Relaxed surfaces of TiCu2P2 (P-3m1)

Miller indices refer to the conventional cell with roughly a = 3.7 Å, c = 6.0 Å. A slab's termination, or an adsorbate's site, needn't be the most stable one. Unless it was free, the lattice is the bulk crystal's, which may come from another functional.

A (01-11) slab (6 Cu, 6 P and 3 Ti atoms), relaxed in RPBE:
15
Lattice="3.7597 0 0 -1.8798 6.8859 0 0 0 22.18" pbc="T T F"
Cu 1.88 4.055 7.822
P 0 5.292 7.822
P 1.88 1.743 8.363
Ti -1.879 6.883 8.491
Cu 0 2.862 9.049
Cu 0.001 5.422 10.166
P 1.88 6.634 10.887
Ti 1.88 1.54 11.09
P -0.001 3.331 11.292
Cu 1.879 4.543 12.014
Cu 0 0.217 13.131
Ti -0.001 3.082 13.689
P 1.88 1.336 13.817
P 1.88 4.673 14.358
Cu 0 5.91 14.358

A (01-11) slab with H added as an adsorbate (12 Cu, 1 H, 12 P and 6 Ti atoms), relaxed in RPBE with the first 18 atoms held:
31
Lattice="1.8798 6.8859 0 -7.5193 0 0 0 0 22.18" pbc="T T F"
Cu -5.64 4.055 6.572
Cu -1.88 4.055 6.572
P -3.76 5.292 6.572
P 0 5.292 6.572
P -5.639 1.743 7.113
P -1.88 1.743 7.113
Ti -5.639 6.883 7.241
Ti -1.879 6.883 7.241
Cu -3.76 2.862 7.799
Cu 0 2.862 7.799
Cu -3.759 5.422 8.916
Cu 0.001 5.422 8.916
P -5.639 6.634 9.637
P -1.879 6.634 9.637
Ti -5.64 1.54 9.84
Ti -1.88 1.54 9.84
P -3.76 3.331 10.042
P -0.001 3.331 10.042
Cu -5.64 4.55 10.716
Cu -1.88 4.564 10.798
Cu -3.779 0.158 11.879
Cu 0.017 0.191 11.868
Ti -3.678 2.952 12.409
Ti -0.088 2.965 12.412
P -1.885 1.239 12.556
P -5.637 1.294 12.573
Cu -3.782 5.783 12.924
Cu 0.022 5.772 12.897
P -1.883 4.584 13.177
P -5.638 4.496 13.307
H -5.645 4.685 14.731

A (01-11) slab with H added as an adsorbate (12 Cu, 1 H, 12 P and 6 Ti atoms), relaxed in RPBE with the first 18 atoms held:
31
Lattice="1.8798 6.8859 0 -7.5193 0 0 0 0 22.18" pbc="T T F"
Cu -5.64 4.055 6.572
Cu -1.88 4.055 6.572
P -3.76 5.292 6.572
P 0 5.292 6.572
P -5.639 1.743 7.113
P -1.88 1.743 7.113
Ti -5.639 6.883 7.241
Ti -1.879 6.883 7.241
Cu -3.76 2.862 7.799
Cu 0 2.862 7.799
Cu -3.759 5.422 8.916
Cu 0.001 5.422 8.916
P -5.639 6.634 9.637
P -1.879 6.634 9.637
Ti -5.64 1.54 9.84
Ti -1.88 1.54 9.84
P -3.76 3.331 10.042
P -0.001 3.331 10.042
Cu -5.637 4.541 10.729
Cu -1.872 4.538 10.825
Cu -3.694 0.257 11.826
Cu -7.433 0.123 11.916
Ti -3.848 3.1 12.447
Ti 0.125 3.061 12.435
P -5.588 1.296 12.618
P -1.826 1.298 12.746
P -5.592 4.727 13.076
Cu -3.617 5.872 13.115
Cu -0.024 5.863 13.094
P -1.827 4.492 13.189
H -2.642 1.857 13.851

A (01-11) slab with H added as an adsorbate (12 Cu, 1 H, 12 P and 6 Ti atoms), relaxed in RPBE with the first 18 atoms held:
31
Lattice="1.8798 6.8859 0 -7.5193 0 0 0 0 22.18" pbc="T T F"
Cu -5.64 4.055 6.572
Cu -1.88 4.055 6.572
P -3.76 5.292 6.572
P 0 5.292 6.572
P -5.639 1.743 7.113
P -1.88 1.743 7.113
Ti -5.639 6.883 7.241
Ti -1.879 6.883 7.241
Cu -3.76 2.862 7.799
Cu 0 2.862 7.799
Cu -3.759 5.422 8.916
Cu 0.001 5.422 8.916
P -5.639 6.634 9.637
P -1.879 6.634 9.637
Ti -5.64 1.54 9.84
Ti -1.88 1.54 9.84
P -3.76 3.331 10.042
P -0.001 3.331 10.042
Cu -5.652 4.53 10.776
Cu -1.868 4.523 10.765
Cu -3.762 0.179 11.876
Cu 0.001 0.231 11.877
P -5.619 1.336 12.537
P -1.902 1.334 12.537
Ti -3.758 3.07 12.454
Ti -0.002 3.116 12.584
P -5.632 4.702 13.121
P -1.888 4.718 13.107
Cu -3.77 5.939 13.146
Cu 0.01 5.942 13.145
H 0.001 2.452 14.188

A (01-11) slab with CH3 added as an adsorbate (1 C, 12 Cu, 3 H, 12 P and 6 Ti atoms), relaxed in RPBE with the first 18 atoms held:
34
Lattice="1.8798 6.8859 0 -7.5193 0 0 0 0 22.18" pbc="T T F"
Cu -5.64 4.055 6.572
Cu -1.88 4.055 6.572
P -3.76 5.292 6.572
P 0 5.292 6.572
P -5.639 1.743 7.113
P -1.88 1.743 7.113
Ti -5.639 6.883 7.241
Ti -1.879 6.883 7.241
Cu -3.76 2.862 7.799
Cu 0 2.862 7.799
Cu -3.759 5.422 8.916
Cu 0.001 5.422 8.916
P -5.639 6.634 9.637
P -1.879 6.634 9.637
Ti -5.64 1.54 9.84
Ti -1.88 1.54 9.84
P -3.76 3.331 10.042
P -0.001 3.331 10.042
Cu -5.643 4.558 10.742
Cu -1.877 4.532 10.842
Cu -0.06 0.216 11.934
Cu -3.698 0.348 11.856
Ti 0.11 3.031 12.426
Ti -3.878 3.09 12.431
P -5.639 1.288 12.591
Cu -0.101 5.76 12.885
P -1.887 1.276 12.975
Cu -3.668 5.867 13.005
P -5.637 4.707 13.084
P -1.898 4.435 13.212
C -1.923 1.187 14.873
H -1.043 0.637 15.232
H -2.834 0.673 15.206
H -1.907 2.209 15.272

A (01-11) slab with CH3 added as an adsorbate (1 C, 12 Cu, 3 H, 12 P and 6 Ti atoms), relaxed in RPBE with the first 18 atoms held:
34
Lattice="1.8798 6.8859 0 -7.5193 0 0 0 0 22.18" pbc="T T F"
Cu -5.64 4.055 6.572
Cu -1.88 4.055 6.572
P -3.76 5.292 6.572
P 0 5.292 6.572
P -5.639 1.743 7.113
P -1.88 1.743 7.113
Ti -5.639 6.883 7.241
Ti -1.879 6.883 7.241
Cu -3.76 2.862 7.799
Cu 0 2.862 7.799
Cu -3.759 5.422 8.916
Cu 0.001 5.422 8.916
P -5.639 6.634 9.637
P -1.879 6.634 9.637
Ti -5.64 1.54 9.84
Ti -1.88 1.54 9.84
P -3.76 3.331 10.042
P -0.001 3.331 10.042
Cu -5.663 4.516 10.772
Cu -1.856 4.505 10.767
Cu -3.762 0.164 11.877
Cu -0.001 0.24 11.879
P -5.61 1.342 12.506
P -1.914 1.334 12.506
Ti -3.762 3.096 12.451
Ti -0.004 3.079 12.765
P -5.621 4.739 13.096
P -1.901 4.743 13.091
Cu 0.005 5.941 13.143
Cu -3.768 5.966 13.167
C -0.019 2.47 14.878
H 0.028 1.382 15.02
H -0.935 2.848 15.352
H -6.671 2.928 15.374

A (01-11) slab (12 Cu, 12 P and 6 Ti atoms), relaxed in RPBE with the first 18 atoms held:
30
Lattice="1.8798 6.8859 0 -7.5193 0 0 0 0 22.18" pbc="T T F"
Cu -5.64 4.055 6.572
Cu -1.88 4.055 6.572
P -3.76 5.292 6.572
P 0 5.292 6.572
P -5.639 1.743 7.113
P -1.88 1.743 7.113
Ti -5.639 6.883 7.241
Ti -1.879 6.883 7.241
Cu -3.76 2.862 7.799
Cu 0 2.862 7.799
Cu -3.759 5.422 8.916
Cu 0.001 5.422 8.916
P -5.639 6.634 9.637
P -1.879 6.634 9.637
Ti -5.64 1.54 9.84
Ti -1.88 1.54 9.84
P -3.76 3.331 10.042
P -0.001 3.331 10.042
Cu -5.639 4.543 10.76
Cu -1.879 4.542 10.758
Cu -3.76 0.218 11.885
Cu -0.002 0.22 11.884
Ti -3.759 3.085 12.438
Ti -0.001 3.086 12.437
P -5.641 1.341 12.566
P -1.881 1.341 12.568
P -5.64 4.678 13.105
P -1.88 4.68 13.102
Cu -3.761 5.913 13.11
Cu 0 5.914 13.112
